Relaxed structures from a DFT study of these cases:
- an O vacancy with added H near the interface of amorphous SiO2 on amorphous InGaZnO4 (model 2)
- an O vacancy near the interface of amorphous SiO2 on amorphous InGaZnO4 (model 2)

They can include metastable forms and reference structures, such as a clean host or a free molecule. Learned potentials proposed many of the starting structures, and made any amorphous part.

A periodic cell (Ga20In20O150Si35Zn20), relaxed in r2SCAN:
245
Lattice="11 0 0 0 11 0 0 0 26.7144" pbc="T T T"
In 8.345 5.832 0.016
O 6.854 1.443 0.103
Zn 8.883 0.972 0.223
In 10.857 8.869 0.198
O 3.426 9.008 0.209
O 7.228 3.988 0.477
Zn 10.52 3.285 0.562
Zn 5.588 0.214 0.732
O 6.707 6.936 0.813
O 6.569 9.548 0.816
O 9.509 10.307 0.998
Ga 2.357 10.472 1.197
O 9.725 7.137 1.291
Zn 0.385 5.939 1.377
Zn 2.851 7.62 1.527
O 3.992 6.063 1.646
O 9.263 2.293 1.683
Zn 2.211 2.526 1.688
O 4.057 0.099 1.767
O 0.882 4.04 1.795
O 1.25 9.087 1.893
O 1.42 0.837 2.162
In 8.075 9.574 2.375
Zn 10.432 0.895 2.546
In 7.721 3.519 2.558
O 9.371 4.915 2.709
In 5.659 6.735 2.662
O 1.504 6.675 2.854
O 3.242 3.153 3.147
In 2.947 5.188 3.24
Ga 9.191 6.718 3.158
O 4.043 8.472 3.308
O 7.603 7.736 3.375
Ga 4.595 10.212 3.372
O 6.542 2.068 3.47
O 6.538 4.98 3.499
O 8.921 0.031 3.57
Ga 0.942 8.369 3.672
O 6.425 10.255 3.71
In 0.03 3.914 3.824
Zn 4.722 2.345 4.038
Zn 1.847 0.951 4.245
O 0.094 1.911 4.262
O 10.399 7.453 4.356
O 3.8 0.503 4.454
Ga 7.317 0.767 4.532
O 4.418 6.15 4.473
O 0.812 10.106 4.602
O 1.616 4.772 5.144
Zn 6.92 8.628 5.145
Zn 10.111 0.164 5.164
Ga 5.826 5.055 5.232
O 9.514 4.688 5.272
Ga 3.77 7.739 5.259
O 1.903 7.95 5.347
O 4.617 3.595 5.687
O 8.638 1.323 5.757
O 5.026 9.041 5.848
In 0.493 6.49 6.103
O 6.577 6.73 6.105
O 8.3 9.559 6.126
O 6.185 0.942 6.235
Ga 2.799 3.68 6.172
O 2.349 1.866 6.271
O 7.135 4.181 6.4
Ga 1.128 9.615 6.431
In 4.295 0.074 6.485
O 9.598 5.501 6.546
In 9.055 3.091 6.653
O 10.985 0.059 6.965
O 3.856 6.807 6.976
Zn 6.099 2.701 7.241
Ga 7.715 5.813 7.23
O 2.701 9.948 7.29
Zn 7.806 0.292 7.367
Ga 0.915 1.538 7.444
Zn 5.476 7.775 7.43
O -0.001 8.392 7.412
Ga 9.141 8.8 7.542
O 10.896 3.089 7.606
O 2.725 4.169 7.984
O 1.088 6.17 8.203
O 8.578 7.181 8.199
O 7.981 2.188 8.265
Ga 3.016 6.1 8.392
O 4.473 0.653 8.582
Zn 0.733 4.34 8.803
O 8.386 9.986 8.81
Zn 3.401 2.502 8.883
O 5.395 3.124 8.985
O 7.23 5.282 8.994
O 5.469 8.773 8.995
O 1.702 1.48 9.108
In 3.584 9.75 9.183
Ga 0.675 7.86 9.255
O 2.601 7.781 9.589
O 4.245 5.835 9.787
Ga 8.788 6.126 9.825
Ga 8.614 2.692 9.917
Ga 5.712 4.701 9.886
O 0.489 9.598 10.061
Zn 9.788 10.546 10.071
O 9.966 1.475 10.208
O 9.383 4.367 10.343
O 10.386 7.068 10.298
In 5.347 1.38 10.42
In 6.996 8.944 10.37
Ga 0.695 1.949 10.55
O 1.061 3.814 10.785
O 3.719 2.625 10.869
O 7.899 7.116 11.137
O 3.479 10.583 11.075
O 7.347 2.118 11.172
Ga 3.728 7.097 11.158
O 6.07 10.63 11.344
O 8.706 9.736 11.588
Ga 2.765 3.896 11.669
O 5.958 4.75 11.721
In 1.574 10.096 11.761
Zn 10.535 4.67 11.949
O 5.342 7.893 11.864
O 0.937 1.099 12.136
O 3.025 5.667 12.225
In 9.684 7.937 12.248
O 2.737 8.25 12.331
In 7.591 0.366 12.533
Zn 6.933 3.396 12.691
In 6.721 6.411 12.762
In 4.406 9.671 12.773
O 10.791 6.284 12.904
Zn 1.476 7.032 13.186
O 0.323 9.059 13.321
O 2.572 3.419 13.439
O 6.184 1.875 13.558
O 10.341 3.45 13.637
O 8.076 4.732 13.59
O 8.184 7.573 13.831
O 2.463 10.489 13.827
O 8.995 0.717 13.899
In 0.948 2.094 13.927
O 5.659 10.487 14.197
In 3.481 5.067 14.267
O 5.292 6.217 14.4
Si 1.159 9.847 14.506
Si 9.179 4.08 14.612
Si 5.627 0.993 14.803
O 0.188 0.057 15.033
O 2.192 6.485 15.105
Si 9.546 10.964 15.182
O 4.156 1.491 15.283
Si 8.187 8.086 15.364
O 8.996 9.47 15.363
O 8.318 3.002 15.47
O 4.047 8.226 15.641
Si 5.318 7.22 15.708
O 1.647 2.46 15.77
O 9.87 4.983 15.794
O 6.62 8.132 15.805
O 1.455 8.901 15.776
O 6.608 1.13 16.101
Si 2.541 7.753 16.07
Si 3.172 2.392 16.172
O 3.896 3.958 16.164
O 9.204 0.755 16.543
Si 8.004 1.831 16.529
O 8.874 7.208 16.517
O 5.117 6.196 16.953
Si 9.397 5.811 17.106
Si 4.657 4.727 17.433
O 3.178 1.94 17.713
O 2.559 7.505 17.655
O 5.91 3.863 17.893
O 8.225 5.053 17.929
O 7.989 2.403 18.037
O 10.545 6.144 18.199
O 0.764 0.744 18.446
Si 7.399 3.809 18.535
O 3.617 4.832 18.641
Si 2.028 1.744 18.823
Si 2.567 7.906 19.22
O 1.388 3.152 19.296
O 9.879 9.738 19.3
O 2.982 9.441 19.494
Si 10.862 0.022 19.599
Si 10.852 6.526 19.748
O 1.116 7.524 19.797
O 2.898 1.062 20.016
O 3.628 7.024 20.043
O 7.37 3.825 20.146
Si 3.787 5.432 20.144
O 9.912 1.106 20.368
O 0.137 5.13 20.545
O 9.686 7.395 20.488
Si 9.29 8.96 20.645
Si 2.561 10.585 20.573
Si 1.261 3.964 20.689
O 5.261 5.224 20.69
O 0.962 10.501 20.686
O 2.668 4.701 21.044
O 7.697 9.015 21.013
Si 6.468 4.412 21.356
Si 9.37 0.57 21.808
O 0.982 2.852 21.831
O 7.747 0.508 21.913
O 9.814 9.963 21.872
O 3.21 10.443 22.02
O 5.8 3.222 22.221
O 7.32 5.436 22.236
Si 7.241 9.98 22.268
O 5.655 9.802 22.405
O 10 1.51 22.954
Si 4.404 10.565 23.078
Si 0.434 2.229 23.208
O 4.912 1.057 23.414
O 9.57 4.952 23.439
O 8.761 7.382 23.383
Si 8.211 5.853 23.508
Si 5.27 2.611 23.6
O 7.874 9.737 23.758
O 1.339 1.152 24.034
O 3.883 3.282 24.166
O 0.429 3.433 24.276
O 0.869 5.983 24.344
Si 8.841 8.617 24.429
Si 10.729 4.848 24.531
O 3.871 9.917 24.454
O 6.423 2.883 24.718
O 3.094 7.364 24.817
O 7.467 5.634 24.892
O 10.301 9.002 24.935
Si 2.027 6.319 25.427
Si 3.907 8.632 25.433
O 5.471 8.202 25.476
Si 1.142 1.159 25.661
Si 3.401 3.447 25.701
O 8.081 8.174 25.83
O 2.719 4.896 25.88
O 10.18 4.855 26.091
O 10.681 1.663 26.158
O 2.315 2.286 26.244
Si 6.327 2.937 26.339
O 1.458 10.714 26.292
Si 6.636 8.239 26.564
O 4.713 3.154 26.652
O 1.316 7.019 26.711
